Relaxed crystal structures

KPbF3 (P213), relaxed in r2SCAN:
{"group": "P2_13", "cell": {"a": 7.462}, "sites": [["K", "4a", 0.0873, 0.0873, 0.0873], ["Pb", "4a", 0.3666, 0.3666, 0.3666], ["F", "12b", 0.2435, 0.6036, 0.5516]]}

CsPbF3 (P213), relaxed in r2SCAN:
{"group": "P2_13", "cell": {"a": 7.749}, "sites": [["Cs", "4a", 0.0897, 0.0897, 0.0897], ["Pb", "4a", 0.3914, 0.3914, 0.3914], ["F", "12b", 0.3126, 0.5373, 0.6563]]}

PbTiF6 (Fm-3m), relaxed in r2SCAN:
{"group": "Fm-3m", "cell": {"a": 8.648}, "sites": [["Pb", "4b", 0.5, 0.5, 0.5], ["Ti", "4a", 0, 0, 0], ["F", "24e", 0.2165, 0, 0]]}

PbGeF6 (Fm-3m), relaxed in r2SCAN:
{"group": "Fm-3m", "cell": {"a": 8.497}, "sites": [["Pb", "4b", 0.5, 0.5, 0.5], ["Ge", "4a", 0, 0, 0], ["F", "24e", 0.2121, 0, 0]]}

PbSiF6 (Fm-3m), relaxed in r2SCAN:
{"group": "Fm-3m", "cell": {"a": 8.295}, "sites": [["Pb", "4b", 0.5, 0.5, 0.5], ["Si", "4a", 0, 0, 0], ["F", "24e", 0.2042, 0, 0]]}

Pb(BF4)F (P4/nmm), relaxed in r2SCAN:
{"group": "P4/nmm", "origin": 2, "cell": {"a": 7.36, "c": 4.667}, "sites": [["Pb", "2c", 0.25, 0.25, 0.2205], ["B", "2a", 0.75, 0.25, 0], ["F", "8i", 0.25, 0.5953, 0.1751], ["F", "2c", 0.25, 0.25, 0.737]]}

CsKPb2F6 (Fm-3m), relaxed in PBE:
{"group": "Fm-3m", "cell": {"a": 9.757}, "sites": [["Cs", "4a", 0, 0, 0], ["K", "4b", 0.5, 0.5, 0.5], ["Pb", "8c", 0.25, 0.25, 0.25], ["F", "24d", 0, 0.25, 0.25]]}

CsTlPb2F6 (Fm-3m), relaxed in PBE:
{"group": "Fm-3m", "cell": {"a": 9.762}, "sites": [["Cs", "4a", 0, 0, 0], ["Tl", "4b", 0.5, 0.5, 0.5], ["Pb", "8c", 0.25, 0.25, 0.25], ["F", "24d", 0, 0.25, 0.25]]}

CsKPb2F6 (P4/mmm), relaxed in PBE:
{"group": "P4/mmm", "cell": {"a": 6.896, "c": 4.874}, "sites": [["Cs", "1b", 0, 0, 0.5], ["K", "1d", 0.5, 0.5, 0.5], ["Pb", "2f", 0, 0.5, 0], ["F", "2e", 0, 0.5, 0.5], ["F", "4j", 0.2547, 0.2547, 0]]}

CsKPb2F6 (I-42m), relaxed in r2SCAN:
{"group": "I-42m", "cell": {"a": 6.567, "c": 9.71}, "sites": [["Cs", "2a", 0, 0, 0], ["K", "2b", 0, 0, 0.5], ["Pb", "4d", 0, 0.5, 0.25], ["F", "4c", 0, 0.5, 0], ["F", "8i", 0.3235, 0.3235, 0.2219]]}

PbGeF6 (R-3m), relaxed in PBE:
{"group": "R-3m", "cell": {"a": 7.36, "c": 6.962}, "sites": [["Pb", "3b", 0, 0, 0.5], ["Ge", "3a", 0, 0, 0], ["F", "18h", 0.1145, 0.8855, 0.1587]]}
